Relaxed structures: CaIn2Si2

The amount of Mg in CaIn2Si2 was varied, by putting it in place of one In atom in cells of 30, 20 and 10 atoms. In each cell the atoms and the lattice relaxed.

CaIn2Si2 (P4mm), relaxed in r2SCAN (VASP):
{"group": "P4mm", "cell": {"a": 4.387, "c": 7.24}, "sites": [["Ca", "1b", 0.5, 0.5, 0.4332], ["In", "2c", 0, 0.5, 0.0605], ["Si", "1a", 0, 0, 0.3171], ["Si", "1b", 0.5, 0.5, 0.8445]]}

CaIn2Si2 (P4mm), relaxed in LDA (CP2K):
{"group": "P4mm", "cell": {"a": 4.32, "c": 7.05}, "sites": [["Ca", "1b", 0.5, 0.5, 0.4261], ["In", "2c", 0, 0.5, 0.0621], ["Si", "1a", 0, 0, 0.3261], ["Si", "1b", 0.5, 0.5, 0.8395]]}

Mg substituting for In in CaIn2Si2 (P4mm), 8.33% Mg, relaxed in r2SCAN (VASP):
30
Lattice="-4.3689 -4.3396 -7.2787 4.3689 4.3396 -7.2787 8.7367 -4.3384 0" pbc="T T T"
In 4.316 -2.119 -14.203
Si 8.725 -4.32 -12.227
Ca 2.169 -2.161 -11.4
Ca 6.526 -2.155 -11.387
Si 2.14 -6.506 -8.411
Si -2.141 -2.172 -8.411
Si 2.293 -2.195 -8.423
Si 6.574 -2.201 -8.4
Si 10.9 -2.137 -8.4
Si 6.444 2.196 -8.423
Mg 4.368 -6.508 -6.855
In 0.052 -2.22 -6.925
In 2.179 -0.011 -6.865
In 6.558 0.011 -6.865
In 2.274 -4.381 -6.822
In 6.517 -4.395 -6.807
In -2.274 -4.297 -6.822
In 4.41 -2.17 -6.802
In 8.737 -2.169 -6.825
In 10.956 0.057 -6.807
In 4.327 2.171 -6.802
Si 0 -4.339 -5.012
Si 0.011 -0.023 -4.99
Si 4.369 0 -4.97
Si 8.726 0.024 -4.99
Si 4.38 -4.358 -4.949
Ca -2.158 -2.184 -4.108
Ca 2.199 -2.178 -4.121
Ca 6.556 -2.166 -4.096
Ca 2.181 2.166 -4.096

Mg substituting for In in CaIn2Si2 (P4mm), 8.33% Mg, relaxed in PBEsol (GPAW):
30
Lattice="-4.3217 -4.323 -7.1953 4.3217 4.323 -7.1953 8.6376 -4.3172 0" pbc="T T T"
In 4.267 -2.115 -13.997
Si 8.629 -4.291 -12.06
Ca 2.141 -2.15 -11.299
Ca 6.454 -2.146 -11.289
Si 2.098 -6.477 -8.343
Si -2.102 -2.165 -8.343
Si 2.262 -2.187 -8.34
Si 6.498 -2.191 -8.322
Si 10.779 -2.122 -8.322
Si 6.378 2.191 -8.34
Mg 4.317 -6.48 -6.782
In 0.051 -2.204 -6.801
In 2.158 -0.007 -6.786
In 6.482 0.011 -6.786
In 2.236 -4.364 -6.746
In 6.445 -4.374 -6.736
In -2.24 -4.279 -6.746
In 4.356 -2.164 -6.703
In 8.639 -2.157 -6.726
In 10.833 0.061 -6.736
In 4.284 2.168 -6.703
Si -0.002 -4.321 -4.911
Si 4.326 -4.345 -4.865
Si 0.008 -0.02 -4.901
Si 4.32 0.002 -4.88
Si 8.632 0.024 -4.901
Ca -2.136 -2.173 -4.093
Ca 2.177 -2.169 -4.103
Ca 6.483 -2.157 -4.09
Ca 10.794 -2.156 -4.09

Mg substituting for In in CaIn2Si2 (P4mm), 12.5% Mg, relaxed in r2SCAN (VASP):
{"group": "Imm2", "cell": {"a": 8.659, "b": 8.705, "c": 14.619}, "sites": [["Ca", "4d", 0, 0.2459, 0.9695], ["Ca", "4d", 0, 0.2481, 0.4679], ["In", "2a", 0, 0, 0.2843], ["In", "2a", 0, 0, 0.7675], ["In", "2b", 0, 0.5, 0.2803], ["In", "8e", 0.2438, 0.2573, 0.7809], ["Mg", "2b", 0, 0.5, 0.7837], ["Si", "4c", 0.246, 0, 0.9042], ["Si", "4c", 0.2469, 0.5, 0.9099], ["Si", "4d", 0, 0.2481, 0.1744], ["Si", "4d", 0, 0.2582, 0.6702]]}

Mg substituting for In in CaIn2Si2 (P4mm), 12.5% Mg, relaxed in PBEsol (GPAW):
{"group": "Imm2", "cell": {"a": 8.587, "b": 8.623, "c": 14.458}, "sites": [["Ca", "4d", 0, 0.2512, 0.9655], ["Ca", "4d", 0, 0.2545, 0.4672], ["In", "2a", 0, 0, 0.7806], ["In", "2b", 0, 0.5, 0.269], ["In", "2b", 0, 0.5, 0.7854], ["In", "8e", 0.2441, 0.2429, 0.2814], ["Mg", "2a", 0, 0, 0.2847], ["Si", "4c", 0.2464, 0.5, 0.4064], ["Si", "4c", 0.2469, 0, 0.4129], ["Si", "4d", 0, 0.2415, 0.1685], ["Si", "4d", 0, 0.2524, 0.6728]]}

Mg substituting for In in CaIn2Si2 (P4mm), 25% Mg, relaxed in r2SCAN (VASP):
10
Lattice="-4.3036 4.3161 0 -4.3036 -4.3161 0 4.3036 0 7.3611" pbc="T T T"
In -6.455 0 0.437
In -2.152 0 0.437
In -4.304 2.158 0.409
Mg -4.304 -2.158 0.49
Si -4.304 -0.004 2.293
Si 0 0.004 2.293
Ca -2.118 -2.158 3.238
Ca -2.186 2.158 3.238
Si -2.132 -2.158 6.212
Si -2.172 2.158 6.212

Mg substituting for In in CaIn2Si2 (P4mm), 25% Mg, relaxed in PBEsol (GPAW):
10
Lattice="-4.2638 4.2817 0 -4.2638 -4.2817 0 4.2638 0 7.2799" pbc="T T T"
In -6.396 0 0.441
In -2.132 0 0.441
In -4.264 2.141 0.433
Mg -4.264 -2.141 0.485
Si -4.264 -0.012 2.307
Si 0 0.012 2.307
Ca -2.099 -2.141 3.167
Ca -2.165 2.141 3.167
Si -2.121 -2.141 6.118
Si -2.142 2.141 6.118

Mg substituting for In in CaIn2Si2 (P4mm), 25% Mg, relaxed in LDA (CP2K):
10
Lattice="-4.2483 4.2449 0 -4.2483 -4.2449 0 4.2483 0 7.1879" pbc="T T T"
Mg -4.248 -2.122 0.447
In -6.372 0 0.441
In -2.124 0 0.441
In -4.248 2.122 0.446
Si -4.248 -0.016 2.307
Si 0 0.016 2.307
Ca -2.09 -2.122 3.113
Ca -2.158 2.122 3.113
Si -2.141 -2.122 6.025
Si -2.107 2.122 6.025
